Relaxed surfaces of Mg2ZnBN3 (P63/mmc)

Miller indices refer to the conventional cell with roughly a = 3.5 Å, c = 16.6 Å. A slab's termination, or an adsorbate's site, needn't be the most stable one. Unless it was free, the lattice is the bulk crystal's, which may come from another functional.

A (10-10) slab (8 B, 16 Mg, 24 N and 8 Zn atoms), relaxed in r2SCAN:
56
Lattice="3.4443 0 0 0 16.4794 0 0 0 25.257" pbc="T T F"
Mg 0 10.378 7.206
N 0 12.36 7.21
Mg 0 14.341 7.206
N 1.722 9.534 7.917
N 1.722 15.185 7.917
B 1.722 0.055 8.106
B 1.722 8.185 8.106
Zn 1.722 12.36 8.127
N 1.722 1.34 8.385
N 1.722 6.9 8.385
Zn 1.722 4.12 8.575
Mg 0 1.94 9.227
N 0 4.12 9.217
Mg 0 6.3 9.227
Mg 1.722 10.235 10.008
Mg 1.722 14.484 10.008
N 1.722 12.36 10.134
N 0 9.553 10.992
N 0 15.166 10.992
B 0 0.019 11.134
B 0 8.221 11.134
Zn 0 12.36 11.067
N 0 1.347 11.282
Zn 0 4.12 11.27
N 0 6.893 11.282
N 1.722 4.12 12.178
Mg 1.722 2.003 12.254
Mg 1.722 6.237 12.254
Mg 0 10.243 13.003
Mg 0 14.476 13.003
N 0 12.36 13.079
N 1.722 9.586 13.975
Zn 1.722 12.36 13.987
N 1.722 15.133 13.975
B 1.722 8.259 14.123
B 1.722 16.461 14.123
Zn 1.722 4.12 14.19
N 1.722 1.313 14.265
N 1.722 6.926 14.265
N 0 4.12 15.123
Mg 0 1.995 15.249
Mg 0 6.244 15.249
Mg 1.722 10.18 16.03
N 1.722 12.36 16.04
Mg 1.722 14.54 16.03
Zn 0 12.36 16.682
N 0 9.579 16.872
N 0 15.14 16.872
Zn 0 4.12 17.13
B 0 8.295 17.151
B 0 16.424 17.151
N 0 1.294 17.34
N 0 6.945 17.34
N 1.722 4.12 18.047
Mg 1.722 2.138 18.051
Mg 1.722 6.101 18.051

A (21-30) slab (20 B, 40 Mg, 60 N and 20 Zn atoms), relaxed in r2SCAN:
140
Lattice="9.1127 0 0 0 16.4794 0 0 0 25.2182" pbc="T T F"
Mg 0.658 10.336 7.148
N 0.596 12.36 7.099
Mg 0.658 14.383 7.148
B 2.655 8.245 7.534
N 2.441 9.566 7.544
N 2.441 15.153 7.544
B 2.655 16.474 7.534
N 2.852 1.314 7.646
N 2.852 6.926 7.646
N 4.713 4.12 7.949
Zn 2.255 12.36 7.917
Mg 4.621 2.106 8.007
Zn 2.859 4.12 7.954
Mg 4.621 6.134 8.007
Mg 6.485 10.386 8.328
N 6.481 12.36 8.314
Mg 6.485 14.334 8.328
N 8.338 9.557 8.427
N 8.338 15.162 8.427
B 8.442 0.03 8.597
B 8.442 8.21 8.597
Zn 8.412 12.36 8.608
N 8.564 1.317 8.847
N 8.564 6.922 8.847
Mg 1.397 1.908 8.965
N 1.36 4.12 9.031
Mg 1.397 6.332 8.965
Zn 8.636 4.12 9.109
Mg 3.216 10.195 9.334
Mg 3.216 14.524 9.334
N 3.269 12.36 9.473
B 5.239 0.021 9.75
B 5.239 8.219 9.75
N 5.183 9.553 9.691
N 5.183 15.166 9.691
N 5.302 1.353 9.832
N 5.302 6.887 9.832
Zn 5.202 12.36 9.781
Zn 5.25 4.12 9.864
Mg 7.235 1.981 10.226
N 7.174 4.12 10.242
Mg 7.235 6.259 10.226
Mg 9.078 10.229 10.413
Mg 9.078 14.49 10.413
N 9.108 12.36 10.494
B 1.96 0.014 10.916
B 1.96 8.226 10.916
N 1.905 9.564 10.879
Zn 1.913 12.36 10.941
N 1.905 15.155 10.879
N 2.019 1.349 10.959
Zn 2.011 4.12 10.967
N 2.019 6.89 10.959
Mg 3.955 2.01 11.348
N 3.943 4.12 11.341
Mg 3.955 6.23 11.348
Mg 5.831 10.253 11.601
Mg 5.831 14.466 11.601
N 5.849 12.36 11.655
B 7.815 0 12.047
B 7.815 8.24 12.047
N 7.781 9.575 11.957
Zn 7.808 12.36 11.978
N 7.781 15.144 11.957
N 7.845 1.332 12.143
Zn 7.842 4.12 12.134
N 7.845 6.907 12.143
N 0.677 4.12 12.413
Mg 0.702 2 12.452
Mg 0.702 6.24 12.452
Mg 2.552 10.24 12.766
N 2.577 12.36 12.805
Mg 2.552 14.48 12.766
N 4.523 9.572 13.075
Zn 4.525 12.36 13.084
N 4.523 15.147 13.075
B 4.552 0 13.171
Zn 4.559 4.12 13.24
B 4.552 8.239 13.171
N 4.587 1.335 13.261
N 4.587 6.904 13.261
Mg 6.536 2.013 13.617
N 6.518 4.12 13.564
Mg 6.536 6.226 13.617
Mg 8.412 10.249 13.87
N 8.424 12.36 13.877
Mg 8.412 14.47 13.87
N 1.35 1.324 14.339
Zn 1.341 4.12 14.277
N 1.35 6.915 14.339
B 1.295 8.253 14.303
N 1.235 9.589 14.259
Zn 1.244 12.36 14.251
N 1.235 15.13 14.259
B 1.295 16.466 14.303
N 3.26 4.12 14.724
Mg 3.29 1.989 14.805
Mg 3.29 6.251 14.805
Mg 5.133 10.22 14.992
N 5.193 12.36 14.977
Mg 5.133 14.499 14.992
Zn 7.166 4.12 15.438
N 7.065 9.592 15.386
Zn 7.117 12.36 15.354
N 7.065 15.127 15.386
N 7.184 1.314 15.527
N 7.184 6.926 15.527
B 7.129 8.261 15.469
B 7.129 16.459 15.469
N 9.098 4.12 15.745
Mg 0.038 1.956 15.884
Mg 0.038 6.284 15.884
Zn 3.731 12.36 16.109
N 1.895 12.36 16.188
Mg 1.857 10.148 16.253
Mg 1.857 14.571 16.253
N 3.803 9.557 16.372
N 3.803 15.162 16.372
Zn 3.956 4.12 16.61
B 3.925 8.269 16.621
B 3.925 16.45 16.621
N 4.029 1.318 16.791
N 4.029 6.922 16.791
Mg 5.882 2.146 16.89
N 5.887 4.12 16.904
Mg 5.882 6.094 16.89
Mg 7.747 10.346 17.211
Mg 7.747 14.373 17.211
Zn 0.999 4.12 17.301
Zn 0.395 12.36 17.264
N 7.655 12.36 17.269
N 0.402 9.554 17.573
N 0.402 15.165 17.573
B 0.599 0.005 17.685
N 0.813 1.327 17.675
N 0.813 6.913 17.675
B 0.599 8.234 17.685
Mg 2.597 2.097 18.07
N 2.659 4.12 18.119
Mg 2.597 6.143 18.07

A (11-20) slab (12 B, 24 Mg, 36 N and 12 Zn atoms), relaxed in r2SCAN:
84
Lattice="5.9656 0 0 0 16.4794 0 0 0 22.9307" pbc="T T F"
N 5.091 4.12 7.136
N 0.875 12.36 7.136
B 2.983 0 7.166
N 3.201 1.319 7.225
Mg 5.016 2.106 7.187
Mg 5.016 6.133 7.187
N 3.201 6.921 7.225
B 2.983 8.24 7.166
N 2.765 9.559 7.225
Mg 0.949 10.346 7.187
Mg 0.949 14.373 7.187
N 2.765 15.16 7.225
Zn 3.295 4.12 7.597
Zn 2.671 12.36 7.597
B 0 0 8.802
N 0.106 1.334 8.815
Mg 2.092 1.955 8.836
Mg 2.092 6.285 8.836
N 0.106 6.906 8.815
B 0 8.24 8.802
N 5.86 9.573 8.815
Mg 3.874 10.194 8.836
Mg 3.874 14.525 8.836
N 5.86 15.146 8.815
Zn 0.065 4.12 8.883
N 2.013 4.12 8.935
N 3.953 12.36 8.935
Zn 5.9 12.36 8.883
B 2.983 0 10.632
N 3.051 1.336 10.635
Mg 5.04 2.004 10.571
N 5.014 4.12 10.587
Mg 5.04 6.236 10.571
N 3.051 6.903 10.635
B 2.983 8.24 10.632
N 2.915 9.576 10.635
Mg 0.926 10.244 10.571
N 0.951 12.36 10.587
Mg 0.926 14.475 10.571
N 2.915 15.143 10.635
Zn 3.033 4.12 10.654
Zn 2.933 12.36 10.654
B 0 0 12.299
N 0.068 1.336 12.296
Zn 0.05 4.12 12.277
N 2.032 4.12 12.344
N 0.068 6.903 12.296
B 0 8.24 12.299
N 5.898 9.576 12.296
N 3.934 12.36 12.344
Zn 5.915 12.36 12.277
N 5.898 15.143 12.296
Mg 2.057 2.004 12.36
Mg 2.057 6.236 12.36
Mg 3.908 10.244 12.36
Mg 3.908 14.475 12.36
Zn 3.048 4.12 14.047
N 4.996 4.12 13.996
N 0.97 12.36 13.996
Zn 2.917 12.36 14.047
B 2.983 0 14.129
N 3.089 1.334 14.116
Mg 5.075 1.955 14.095
Mg 5.075 6.285 14.095
N 3.089 6.906 14.116
B 2.983 8.24 14.129
N 2.877 9.573 14.116
Mg 0.891 10.194 14.095
Mg 0.891 14.525 14.095
N 2.877 15.146 14.116
Zn 0.312 4.12 15.334
Zn 5.654 12.36 15.334
N 0.218 1.319 15.706
Mg 2.034 2.106 15.744
Mg 2.034 6.133 15.744
N 0.218 6.921 15.706
N 5.748 9.559 15.706
Mg 3.932 10.346 15.744
Mg 3.932 14.373 15.744
N 5.748 15.16 15.706
B 0 0 15.765
N 2.108 4.12 15.794
B 0 8.24 15.765
N 3.858 12.36 15.794

A (20-21) slab (14 B, 28 Mg, 42 N and 14 Zn atoms), relaxed in r2SCAN with the first 35 atoms held:
98
Lattice="3.4443 0 0 1.7221 33.0936 0 0 0 24.9031" pbc="T T F"
Mg 1.722 13.949 10.509
Zn 3.444 3.565 10.567
N 3.444 6.337 10.818
B 3.444 7.668 10.939
N 3.444 9 11.059
Zn 3.444 11.772 11.31
Mg 1.722 1.388 11.368
N 1.722 3.476 11.557
N 3.444 14.543 11.561
Mg 1.722 26.186 11.616
Mg 1.722 5.564 11.746
B 3.444 15.875 11.681
N 3.444 17.206 11.802
N 1.722 28.274 11.805
Mg 1.722 30.361 11.994
Zn 3.444 19.978 12.053
N 3.444 22.749 12.303
B 3.444 24.081 12.424
N 3.444 25.412 12.544
Zn 3.444 28.184 12.795
Mg 1.722 17.8 12.854
N 1.722 19.888 13.043
N 3.444 30.956 13.046
Mg 3.444 9.504 13.101
Mg 1.722 21.976 13.232
B 3.444 32.287 13.167
N 1.722 0.525 13.287
N 3.444 11.592 13.29
Zn 1.722 3.297 13.538
Mg 3.444 13.68 13.479
N 1.722 6.068 13.789
B 1.722 7.4 13.909
N 1.722 8.731 14.03
Mg 3.444 1.119 14.339
Zn 1.722 11.503 14.281
Mg 3.444 10.063 7.318
N 3.444 12.033 7.458
Mg 3.444 14.02 7.662
Zn 1.722 4.141 7.836
B 1.722 7.742 7.849
N 1.722 6.415 7.874
N 1.722 9.093 7.931
Mg 3.444 1.722 8.315
Zn 1.722 11.995 8.382
N 1.722 14.792 8.443
N 3.444 3.791 8.532
B 1.722 16.143 8.652
Mg 3.444 5.945 8.822
Mg 3.444 26.576 8.787
N 1.722 17.427 8.93
N 3.444 28.56 8.922
Mg 3.444 30.52 9.109
Zn 1.722 20.166 9.392
B 1.722 24.34 9.415
N 1.722 25.705 9.447
N 1.722 23.029 9.456
Mg 3.444 17.937 9.842
Zn 1.722 28.453 9.823
N 3.444 20.146 10.022
N 1.722 31.292 9.972
Mg 1.722 9.746 10.123
B 1.722 32.623 10.101
N 3.444 0.86 10.243
Mg 3.444 22.335 10.225
N 1.722 11.831 10.356
N 3.444 3.212 14.443
N 1.722 14.342 14.478
B 1.722 15.681 14.648
Mg 3.444 25.791 14.604
Mg 3.444 5.329 14.759
N 1.722 17.009 14.775
N 3.444 27.97 14.807
Zn 1.722 19.503 15.031
Mg 3.444 30.124 15.029
N 1.722 22.503 15.368
B 1.722 23.859 15.441
N 1.722 25.18 15.419
Zn 1.722 27.82 15.454
N 3.444 19.571 15.838
N 1.722 30.663 15.888
Mg 3.444 17.484 16.036
Mg 3.444 21.553 15.968
B 1.722 31.951 16.139
Mg 1.722 9.211 16.17
N 1.722 11.306 16.236
N 3.444 0.205 16.329
Zn 3.444 3.034 16.449
Mg 1.722 13.529 16.389
N 3.444 8.391 16.837
N 3.444 5.719 16.886
B 3.444 7.092 16.9
Zn 3.445 11.614 17.017
Mg 1.722 0.952 17.142
N 1.722 2.912 17.338
N 3.444 13.579 17.488
Mg 1.722 4.884 17.558
N 3.446 16.232 17.571
B 3.445 14.918 17.651
